Relaxed structures: P42/mnm MoO2(100) on Pnma Pt3Ge2(001)

7 cells of MoO2(100) on 1 of Pt3Ge2(001), with [012] along [010]; the film is strained by +4.3% and −4.2% in the plane and +0.4% along its normal. The learned potential PET-MAD placed the film on the substrate, for up to three pairs of terminations. DFT then relaxed up to 6 Å on each side of the interface, with the rest of the substrate held and the rest of the film rigid, and the same atoms of each slab alone.

The interface (32 Ge, 35 Mo, 70 O and 48 Pt atoms), relaxed in r2SCAN+rVV10:
185
Lattice="7.5684 0 0 0 12.2836 0 0 0 40.96" pbc="T T F"
Ge 3.711 9.257 6.761
Pt 5.719 9.594 8.183
Pt 1.859 8.842 8.333
Ge 3.654 3.029 8.39
Ge 1.828 6.392 8.447
Pt 4.182 7.293 8.379
Pt 7.119 7.311 8.473
Pt 3.398 11.146 8.451
Ge 5.746 12.048 8.479
Pt 0.437 11.117 8.552
Pt 4.246 1.113 9.943
Pt 5.679 3.5 9.941
Pt 3.335 5.029 9.875
Ge 5.692 6 9.95
Ge 1.881 0.149 10.019
Pt 7.089 1.144 10.04
Pt 0.48 4.994 9.977
Ge 3.894 9.206 10.017
Ge 7.457 9.206 10.047
Pt 1.892 2.641 10.166
Pt 1.894 8.754 11.58
Ge 3.929 3.109 11.715
Ge 7.438 3.118 11.703
Ge 1.886 6.193 11.725
Pt 4.23 7.226 11.707
Pt 3.347 11.169 11.732
Pt 7.111 7.239 11.763
Pt 0.458 11.163 11.782
Ge 5.688 12.175 11.77
Pt 5.673 9.631 11.853
Pt 1.892 2.667 13.223
Ge 1.892 0.116 13.425
Pt 4.225 1.121 13.44
Pt 7.128 1.121 13.44
Pt 0.449 5.053 13.469
Pt 3.336 5.053 13.469
Ge 5.676 6.065 13.467
Ge 0.196 9.159 13.453
Ge 3.589 9.159 13.453
Pt 5.676 3.502 13.646
Pt 5.676 9.644 14.974
Ge 0.196 3.018 15.167
Ge 3.589 3.018 15.167
Ge 1.892 6.258 15.195
Pt 4.225 7.263 15.18
Pt 7.128 7.263 15.18
Pt 0.449 11.195 15.151
Pt 3.336 11.195 15.151
Ge 5.676 12.206 15.153
Pt 1.892 8.809 15.396
Pt 5.689 3.481 16.716
Pt 3.361 5.032 16.843
Ge 1.908 0.099 16.87
Pt 4.269 1.098 16.893
Pt 7.132 1.068 16.882
Pt 0.471 5.05 16.892
Ge 5.67 6.044 16.889
Ge 3.874 9.192 16.92
Ge 7.449 9.278 16.89
Pt 1.908 2.65 17.015
Pt 1.858 8.835 18.504
Pt 3.329 11.149 18.513
Ge 7.344 2.966 18.609
Ge 3.994 3.107 18.628
Ge 1.966 6.379 18.562
Pt 4.299 7.286 18.649
Pt 7.117 7.304 18.605
Pt 5.664 9.656 18.617
Pt 0.426 11.169 18.681
Ge 5.663 12.134 18.659
Pt 0.383 4.999 19.882
Pt 1.861 2.634 19.966
Ge 2.002 0.157 20.123
Pt 3.286 5.057 20.116
Pt 4.295 1.15 20.186
Pt 7.124 1.114 20.275
Ge 5.605 5.967 20.338
Ge 7.526 9.179 20.279
Pt 5.633 3.47 20.605
O 2.111 11.386 21.748
Ge 0.26 3.511 21.841
O 1.166 6.636 21.809
O 5.832 6.785 21.969
O 3.855 8.976 22.076
O 2.855 3.5 22.242
O 4.483 1.314 22.338
O 7.034 12.147 22.279
Mo 2.05 5.206 22.784
Mo 6.351 1.702 22.904
Mo 5.555 8.49 23.035
Mo 3.149 10.34 23.123
Mo 7.478 6.871 23.21
Mo 4.335 3.092 23.272
Mo 1.048 11.974 23.284
O 3.886 4.98 23.936
O 0.749 1.433 24.019
O 4.979 10.272 23.973
O 6.121 3.231 24.168
O 1.74 6.692 24.159
O 7.219 8.526 24.154
O 2.928 11.999 24.175
O 4.577 7.61 24.404
O 1.323 4.141 24.465
O 2.328 9.343 24.489
O 5.699 0.675 24.573
O 6.613 5.785 24.555
O 3.443 2.284 24.718
O 0.193 11.037 24.65
Mo 1.545 2.497 25.543
Mo 7.221 4.093 25.546
Mo 4.775 5.947 25.49
Mo 2.814 7.585 25.522
Mo 5.86 11.253 25.538
Mo 3.991 0.559 25.6
Mo 0.653 9.355 25.642
O 2.068 0.757 26.542
O 5.295 4.266 26.518
O 7.435 2.444 26.621
O 3.112 5.943 26.589
O 1.021 7.704 26.606
O 6.396 9.519 26.556
O 4.191 11.171 26.61
O 2.558 3.334 27.01
O 0.446 5.081 27.009
O 5.801 6.86 26.956
O 3.683 8.596 26.97
O 1.508 10.344 27.023
O 6.881 12.102 27.02
O 4.762 1.554 27.057
Mo 6.526 1.508 28.021
Mo 4.364 3.263 28.021
Mo 2.202 5.018 28.021
Mo 0.039 6.773 28.021
Mo 5.445 8.527 28.021
Mo 3.283 10.282 28.021
Mo 1.12 12.037 28.021
O 0.725 1.433 29.071
O 6.131 3.188 29.071
O 3.969 4.943 29.071
O 1.806 6.697 29.071
O 7.212 8.452 29.071
O 5.05 10.207 29.071
O 2.887 11.962 29.071
O 5.584 0.573 29.484
O 3.421 2.327 29.484
O 1.259 4.082 29.484
O 6.665 5.837 29.484
O 4.503 7.592 29.484
O 2.34 9.347 29.484
O 0.178 11.101 29.484
Mo 3.806 0.626 30.451
Mo 1.643 2.381 30.451
Mo 7.049 4.136 30.451
Mo 4.887 5.891 30.451
Mo 2.725 7.646 30.451
Mo 0.562 9.4 30.451
Mo 5.968 11.155 30.451
O 2.042 0.696 31.564
O 7.447 2.45 31.564
O 5.285 4.205 31.564
O 3.123 5.96 31.564
O 0.96 7.715 31.564
O 6.366 9.47 31.564
O 4.204 11.225 31.564
O 4.705 1.497 32.06
O 2.543 3.252 32.06
O 0.38 5.007 32.06
O 5.786 6.762 32.06
O 3.624 8.517 32.06
O 1.461 10.271 32.06
O 6.867 12.026 32.06
Mo 6.542 1.508 32.879
Mo 4.379 3.263 32.879
Mo 2.217 5.018 32.879
Mo 0.055 6.772 32.879
Mo 5.461 8.527 32.879
Mo 3.298 10.282 32.879
Mo 1.136 12.037 32.879
O 0.197 0.815 34.172
O 5.603 2.57 34.172
O 3.441 4.325 34.172
O 1.278 6.08 34.172
O 6.684 7.834 34.172
O 4.522 9.589 34.172
O 2.359 11.344 34.172

The strained slab of P42/mnm MoO2(100) alone (35 Mo and 70 O atoms), relaxed in r2SCAN+rVV10:
105
Lattice="7.5684 0 0 0 12.2836 0 0 0 25.6" pbc="T T F"
O 0.049 0.62 6.587
O 3.406 4.197 6.595
O 6.532 7.536 6.647
O 4.223 9.318 6.641
O 1.833 10.694 6.93
O 4.912 1.793 7.05
O 0.556 5.245 7.074
Mo 2.255 4.995 7.844
Mo 6.612 1.501 7.894
Mo 4.277 3.292 8.026
Mo 7.475 6.801 8.042
Mo 5.506 8.629 7.965
Mo 3.338 10.219 8.031
Mo 1.129 12.136 7.992
O 0.879 1.664 8.749
O 6.172 3.282 8.742
O 1.863 6.789 8.688
O 3.023 12.051 8.737
O 7.311 8.624 8.821
O 5.205 10.38 8.764
O 4.03 5.083 8.869
O 5.761 0.659 9.331
O 4.585 7.689 9.292
O 0.286 11.213 9.326
O 3.42 2.361 9.423
O 1.408 4.205 9.362
O 6.632 5.876 9.423
O 2.39 9.363 9.37
Mo 3.99 0.628 10.375
Mo 1.584 2.535 10.413
Mo 7.223 4.128 10.389
Mo 4.78 6.033 10.406
Mo 2.866 7.611 10.387
Mo 0.532 9.525 10.416
Mo 6.008 11.241 10.429
O 2.091 0.762 11.296
O 5.337 4.277 11.323
O 1.007 7.772 11.332
O 7.429 2.456 11.409
O 3.09 5.964 11.426
O 6.366 9.509 11.399
O 4.234 11.241 11.398
O 4.777 1.611 11.817
O 0.444 5.115 11.834
O 5.822 6.883 11.84
O 3.693 8.62 11.82
O 1.512 10.394 11.82
O 2.565 3.352 11.874
O 6.928 12.13 11.86
Mo 6.534 1.558 12.853
Mo 4.371 3.312 12.853
Mo 2.209 5.067 12.853
Mo 0.046 6.822 12.853
Mo 5.452 8.577 12.853
Mo 3.29 10.332 12.853
Mo 1.128 12.086 12.853
O 0.732 1.483 13.902
O 6.138 3.237 13.902
O 3.976 4.992 13.902
O 1.813 6.747 13.902
O 7.219 8.502 13.902
O 5.057 10.257 13.902
O 2.895 12.012 13.902
O 5.591 0.622 14.316
O 3.429 2.377 14.316
O 1.266 4.132 14.316
O 6.672 5.887 14.316
O 4.51 7.641 14.316
O 2.347 9.396 14.316
O 0.185 11.151 14.316
Mo 3.813 0.676 15.282
Mo 1.651 2.431 15.282
Mo 7.057 4.185 15.282
Mo 4.894 5.94 15.282
Mo 2.732 7.695 15.282
Mo 0.57 9.45 15.282
Mo 5.975 11.205 15.282
O 2.049 0.745 16.395
O 7.455 2.5 16.395
O 5.292 4.255 16.395
O 3.13 6.01 16.395
O 0.968 7.764 16.395
O 6.373 9.519 16.395
O 4.211 11.274 16.395
O 4.712 1.547 16.891
O 2.55 3.302 16.891
O 0.387 5.056 16.891
O 5.793 6.811 16.891
O 3.631 8.566 16.891
O 1.469 10.321 16.891
O 6.875 12.076 16.891
Mo 6.549 1.557 17.711
Mo 4.387 3.312 17.711
Mo 2.224 5.067 17.711
Mo 0.062 6.822 17.711
Mo 5.468 8.577 17.711
Mo 3.305 10.331 17.711
Mo 1.143 12.086 17.711
O 0.204 0.865 19.003
O 5.61 2.619 19.003
O 3.448 4.374 19.003
O 1.286 6.129 19.003
O 6.691 7.884 19.003
O 4.529 9.639 19.003
O 2.367 11.393 19.003

The interface (32 Ge, 35 Mo, 70 O and 48 Pt atoms), relaxed in r2SCAN+rVV10:
185
Lattice="7.5684 0 0 0 12.2836 0 0 0 43.2" pbc="T T F"
Ge 3.7 9.252 7.249
Ge 0.092 9.242 7.25
Pt 5.679 9.644 8.678
Ge 1.889 6.27 8.778
Ge 5.675 12.196 8.832
Pt 4.211 7.31 8.923
Pt 7.149 7.307 8.921
Pt 1.897 8.779 8.877
Pt 0.41 11.128 8.998
Pt 3.376 11.127 8.998
Pt 0.486 5.011 10.429
Pt 3.3 5.011 10.424
Ge 5.676 5.959 10.405
Ge 1.893 0.221 10.456
Pt 4.261 1.144 10.512
Pt 7.094 1.151 10.511
Pt 5.675 3.49 10.506
Ge 3.914 9.215 10.578
Ge 7.442 9.217 10.575
Pt 1.896 2.686 10.708
Pt 1.892 8.727 12.055
Ge 3.904 3.128 12.159
Ge 7.454 3.13 12.155
Ge 1.893 6.174 12.201
Pt 4.25 7.232 12.228
Pt 7.102 7.234 12.226
Pt 0.468 11.175 12.234
Pt 3.319 11.167 12.239
Ge 5.677 12.201 12.229
Pt 5.676 9.665 12.382
Pt 1.892 2.667 13.708
Ge 1.892 0.116 13.909
Pt 4.225 1.121 13.925
Pt 7.128 1.121 13.925
Ge 0.196 9.159 13.938
Ge 3.589 9.159 13.938
Pt 0.449 5.053 13.953
Pt 3.336 5.053 13.953
Ge 5.676 6.065 13.951
Pt 5.676 3.502 14.13
Pt 5.676 9.644 15.459
Pt 0.449 11.195 15.636
Pt 3.336 11.195 15.636
Ge 5.676 12.206 15.637
Ge 0.196 3.018 15.651
Ge 3.589 3.018 15.651
Ge 1.892 6.258 15.679
Pt 4.225 7.263 15.664
Pt 7.128 7.263 15.664
Pt 1.892 8.809 15.881
Pt 5.666 3.508 17.244
Pt 7.108 1.101 17.323
Pt 0.463 5.031 17.337
Ge 1.892 0.075 17.389
Pt 4.262 1.094 17.366
Pt 3.323 5.048 17.354
Ge 5.682 6.058 17.369
Ge 3.892 9.254 17.427
Ge 7.456 9.259 17.433
Pt 1.908 2.639 17.6
Pt 1.897 8.842 18.883
Ge 7.39 3.063 19.023
Ge 3.936 3.132 19.081
Pt 4.273 7.282 19.079
Pt 7.105 7.3 19.068
Pt 5.667 9.606 19.069
Pt 0.448 11.144 19.105
Pt 3.305 11.151 19.105
Ge 1.932 6.397 19.177
Ge 5.652 12.059 19.178
Pt 0.398 5.064 20.517
Pt 7.081 1.125 20.608
Pt 1.846 2.682 20.631
Ge 1.852 0.158 20.668
Pt 4.164 1.141 20.674
Pt 3.406 5.029 20.671
Ge 5.681 6.033 20.743
Pt 5.683 3.446 21.038
Ge 3.657 3.017 22.343
Ge 0.16 3.304 22.3
O 6.174 6.591 23.425
O 0.927 8.454 23.422
O 5.225 11.917 23.381
O 7.432 1.718 23.563
O 0.937 4.025 23.82
O 3.586 5.633 23.929
O 2.488 10.852 23.893
Mo 2.89 3.857 24.637
Mo 4.165 11.143 24.718
Mo 6.34 0.428 24.773
Mo 5.177 5.858 24.834
Mo 7.42 7.419 24.765
Mo 1.847 9.257 24.786
Mo 0.98 2.37 25.005
O 3.795 9.342 25.494
O 4.847 4.056 25.552
O 5.989 11.015 25.638
O 0.576 0.487 25.694
O 2.791 2.217 25.703
O 7.064 5.771 25.736
O 1.626 7.478 25.672
O 5.479 1.441 26.038
O 6.512 8.441 26.048
O 2.2 4.88 26.204
O 1.018 10.184 26.209
O 3.344 11.992 26.2
O 0.001 3.239 26.317
O 4.337 6.784 26.259
Mo 3.755 1.426 27.246
Mo 5.664 3.082 27.195
Mo 2.459 6.551 27.226
Mo 4.85 8.503 27.205
Mo 6.777 10.069 27.216
Mo 1.54 11.913 27.224
Mo 0.533 4.985 27.263
O 2.981 8.326 28.144
O 1.897 1.321 28.212
O 3.985 3.128 28.244
O 6.186 4.794 28.175
O 5.063 10.152 28.247
O 7.287 11.819 28.188
O 0.773 6.646 28.271
O 6.678 2.192 28.638
O 5.659 7.492 28.646
O 2.399 10.974 28.645
O 4.583 0.465 28.69
O 1.317 3.986 28.704
O 3.453 5.724 28.679
O 0.215 9.226 28.672
Mo 6.338 0.514 29.682
Mo 0.931 2.268 29.682
Mo 3.094 4.023 29.682
Mo 5.256 5.778 29.682
Mo 7.419 7.533 29.682
Mo 2.013 9.288 29.682
Mo 4.175 11.043 29.682
O 0.536 0.589 30.732
O 2.698 2.344 30.732
O 4.861 4.098 30.732
O 7.023 5.853 30.732
O 1.617 7.608 30.732
O 3.78 9.363 30.732
O 5.942 11.118 30.732
O 5.395 1.449 31.145
O 7.557 3.204 31.145
O 2.151 4.959 31.145
O 4.314 6.714 31.145
O 6.476 8.469 31.145
O 1.07 10.223 31.145
O 3.233 11.978 31.145
Mo 3.617 1.396 32.111
Mo 5.779 3.15 32.111
Mo 0.373 4.905 32.111
Mo 2.536 6.66 32.111
Mo 4.698 8.415 32.111
Mo 6.861 10.17 32.111
Mo 1.455 11.924 32.111
O 1.853 1.326 33.225
O 4.015 3.081 33.225
O 6.177 4.836 33.225
O 0.771 6.591 33.225
O 2.934 8.345 33.225
O 5.096 10.1 33.225
O 7.259 11.855 33.225
O 4.516 0.524 33.721
O 6.678 2.279 33.721
O 1.272 4.034 33.721
O 3.435 5.789 33.721
O 5.597 7.544 33.721
O 0.191 9.298 33.721
O 2.354 11.053 33.721
Mo 6.353 0.514 34.54
Mo 0.947 2.269 34.54
Mo 3.109 4.024 34.54
Mo 5.272 5.778 34.54
Mo 7.434 7.533 34.54
Mo 2.028 9.288 34.54
Mo 4.191 11.043 34.54
O 0.008 1.207 35.833
O 2.171 2.962 35.833
O 4.333 4.716 35.833
O 6.495 6.471 35.833
O 1.089 8.226 35.833
O 3.252 9.981 35.833
O 5.414 11.736 35.833

The interface (32 Ge, 35 Mo, 70 O and 48 Pt atoms), relaxed in r2SCAN+rVV10:
185
Lattice="7.5684 0 0 0 12.2836 0 0 0 43.2" pbc="T T F"
Ge 0.106 3.059 7.238
Ge 3.685 3.066 7.236
Pt 5.678 3.48 8.635
Ge 5.675 6.035 8.792
Pt 7.163 1.141 8.949
Pt 1.897 2.645 8.933
Ge 1.895 0.149 9.009
Pt 4.197 1.144 8.95
Pt 0.403 4.982 8.964
Pt 3.383 4.98 8.965
Ge 5.677 12.05 10.425
Ge 1.893 6.31 10.45
Pt 4.266 7.272 10.488
Pt 7.09 7.278 10.484
Pt 1.896 8.787 10.512
Pt 0.46 11.13 10.52
Pt 3.326 11.13 10.522
Ge 3.924 3.106 10.576
Ge 7.431 3.107 10.573
Pt 5.677 9.585 10.738
Pt 1.892 2.617 12.057
Ge 1.891 0.09 12.224
Pt 4.249 1.107 12.212
Pt 7.103 1.108 12.212
Ge 5.678 6.083 12.232
Ge 0.134 9.171 12.186
Ge 3.655 9.171 12.188
Pt 0.471 5.049 12.259
Pt 3.317 5.042 12.264
Pt 5.677 3.537 12.373
Pt 5.676 9.644 13.749
Ge 0.196 3.018 13.942
Ge 3.589 3.018 13.942
Pt 0.449 11.195 13.927
Pt 3.336 11.195 13.927
Ge 5.676 12.206 13.928
Ge 1.892 6.258 13.97
Pt 4.225 7.263 13.955
Pt 7.128 7.263 13.955
Pt 1.892 8.809 14.172
Pt 5.676 3.475 15.438
Ge 5.676 6.026 15.64
Ge 1.892 0.077 15.682
Pt 4.233 1.089 15.684
Pt 7.12 1.089 15.684
Pt 0.441 5.021 15.655
Pt 3.344 5.021 15.655
Ge 3.98 9.266 15.668
Ge 7.373 9.266 15.668
Pt 1.892 2.64 15.861
Pt 4.262 7.236 17.33
Pt 7.104 7.22 17.343
Pt 1.886 8.767 17.256
Ge 3.92 3.125 17.435
Ge 7.439 3.127 17.43
Ge 1.902 6.212 17.377
Pt 0.48 11.178 17.408
Pt 3.331 11.173 17.353
Ge 5.683 12.193 17.407
Pt 5.695 9.638 17.603
Pt 1.891 2.719 18.855
Ge 3.611 9.206 19.027
Pt 4.241 1.165 19.079
Pt 7.1 1.159 19.084
Pt 5.688 3.478 19.1
Pt 0.5 5.025 19.117
Pt 3.324 5.01 19.102
Ge 0.152 9.12 19.082
Ge 1.881 0.292 19.17
Ge 5.728 5.943 19.203
Pt 4.187 7.246 20.554
Pt 5.647 9.636 20.607
Pt 0.401 11.157 20.617
Pt 3.308 11.181 20.571
Pt 7.206 7.278 20.719
Ge 5.65 12.165 20.659
Ge 1.909 6.266 20.807
Pt 1.913 8.867 21.06
Ge 3.969 9.05 22.288
Ge 7.455 9.348 22.337
O 1.455 0.441 23.362
O 4.72 3.897 23.398
O 2.385 5.749 23.396
O 3.659 10.627 23.547
O 4.729 8.323 23.811
O 6.281 1.499 23.871
O 7.377 6.719 23.91
Mo 6.681 8.493 24.622
Mo 0.389 1.206 24.697
Mo 3.639 4.931 24.741
Mo 5.639 3.094 24.765
Mo 1.399 6.491 24.817
Mo 2.563 11.922 24.752
Mo 4.772 9.981 24.993
O 0.017 3.005 25.477
O 1.07 8.291 25.535
O 2.211 1.331 25.623
O 5.415 4.872 25.652
O 3.285 6.577 25.714
O 6.584 10.132 25.689
O 4.366 11.864 25.676
O 2.734 3.909 26.026
O 1.701 10.909 26.02
O 7.135 0.356 26.182
O 4.81 2.167 26.188
O 0.561 5.565 26.239
O 5.993 7.47 26.186
O 3.792 9.111 26.302
Mo 5.33 0.439 27.205
Mo 3.002 2.281 27.196
Mo 1.074 3.847 27.186
Mo 6.25 5.798 27.207
Mo 4.325 7.365 27.245
Mo 1.888 9.268 27.176
Mo 7.552 10.924 27.227
O 6.771 4.021 28.121
O 3.51 0.53 28.169
O 1.287 2.198 28.228
O 2.41 7.553 28.153
O 0.209 9.222 28.225
O 5.688 11.031 28.192
O 4.564 5.703 28.251
O 6.192 1.377 28.625
O 1.884 4.86 28.624
O 2.903 10.159 28.618
O 4.01 3.125 28.651
O 7.247 6.628 28.656
O 5.11 8.364 28.684
O 0.809 11.886 28.671
Mo 0.4 1.307 29.663
Mo 5.806 3.062 29.663
Mo 3.643 4.817 29.663
Mo 1.481 6.572 29.663
Mo 6.887 8.326 29.663
Mo 4.724 10.081 29.663
Mo 2.562 11.836 29.663
O 2.167 1.232 30.712
O 0.004 2.987 30.712
O 5.41 4.742 30.712
O 3.248 6.497 30.712
O 1.085 8.252 30.712
O 6.491 10.006 30.712
O 4.329 11.761 30.712
O 7.026 0.372 31.126
O 4.863 2.127 31.126
O 2.701 3.881 31.126
O 0.538 5.636 31.126
O 5.944 7.391 31.126
O 3.782 9.146 31.126
O 1.619 10.901 31.126
Mo 5.247 0.425 32.092
Mo 3.085 2.18 32.092
Mo 0.923 3.935 32.092
Mo 6.329 5.69 32.092
Mo 4.166 7.445 32.092
Mo 2.004 9.2 32.092
Mo 7.41 10.954 32.092
O 3.483 0.495 33.205
O 1.321 2.25 33.205
O 6.727 4.004 33.205
O 4.564 5.759 33.205
O 2.402 7.514 33.205
O 0.239 9.269 33.205
O 5.646 11.024 33.205
O 6.147 1.297 33.701
O 3.984 3.051 33.701
O 1.822 4.806 33.701
O 7.228 6.561 33.701
O 5.065 8.316 33.701
O 2.903 10.071 33.701
O 0.741 11.825 33.701
Mo 0.415 1.307 34.521
Mo 5.821 3.062 34.521
Mo 3.659 4.817 34.521
Mo 1.496 6.572 34.521
Mo 6.902 8.326 34.521
Mo 4.74 10.081 34.521
Mo 2.577 11.836 34.521
O 1.639 0.614 35.813
O 7.045 2.369 35.813
O 4.882 4.124 35.813
O 2.72 5.879 35.813
O 0.557 7.633 35.813
O 5.963 9.388 35.813
O 3.801 11.143 35.813
